Relaxed crystal structures

LaHI2 (P63/mmc), relaxed in HSE06+D3:
{"group": "P6_3/mmc", "cell": {"a": 4.154, "c": 15.022}, "sites": [["La", "2b", 0, 0, 0.25], ["H", "2c", "1/3", "2/3", 0.25], ["I", "4f", "1/3", "2/3", 0.6064]]}

La4Pt2I3 (P-3m1), relaxed in HSE06+D3:
{"group": "P-3m1", "cell": {"a": 4.208, "c": 18.884}, "sites": [["La", "2c", 0, 0, 0.3008], ["La", "2d", "1/3", "2/3", 0.1297], ["Pt", "2d", "1/3", "2/3", 0.7893], ["I", "1a", 0, 0, 0], ["I", "2d", "1/3", "2/3", 0.4168]]}

LaI2Br (Cmcm), relaxed in HSE06+D3:
{"group": "Cmcm", "cell": {"a": 4.278, "b": 13.309, "c": 9.811}, "sites": [["La", "4c", 0, 0.2392, 0.25], ["I", "8f", 0, 0.1369, 0.5632], ["Br", "4c", 0, 0.5873, 0.25]]}

TlLaI (R-3m), relaxed in HSE06+D3:
{"group": "R-3m", "cell": {"a": 4.658, "c": 33.49}, "sites": [["Tl", "6c", 0, 0, 0.1508], ["La", "6c", 0, 0, 0.4348], ["I", "6c", 0, 0, 0.288]]}

TlLaI (P4/nmm), relaxed in HSE06+D3:
{"group": "P4/nmm", "origin": 2, "cell": {"a": 4.338, "c": 9.744}, "sites": [["Tl", "2a", 0.75, 0.25, 0], ["La", "2c", 0.25, 0.25, 0.2645], ["I", "2c", 0.25, 0.25, 0.6178]]}

La4Te2I3 (P-3m1), relaxed in HSE06+D3:
{"group": "P-3m1", "cell": {"a": 4.451, "c": 18.017}, "sites": [["La", "2c", 0, 0, 0.3037], ["La", "2d", "1/3", "2/3", 0.1122], ["Te", "2d", "1/3", "2/3", 0.792], ["I", "1a", 0, 0, 0], ["I", "2d", "1/3", "2/3", 0.4148]]}

LaI2Br (Cmc21), relaxed in HSE06+D3:
{"group": "Cmc2_1", "cell": {"a": 4.347, "b": 13.219, "c": 9.563}, "sites": [["La", "4a", 0, 0.2483, 0.25], ["Br", "4a", 0, 0.1558, 0.5681], ["I", "4a", 0, 0.134, 0.9416], ["I", "4a", 0, 0.5739, 0.2637]]}
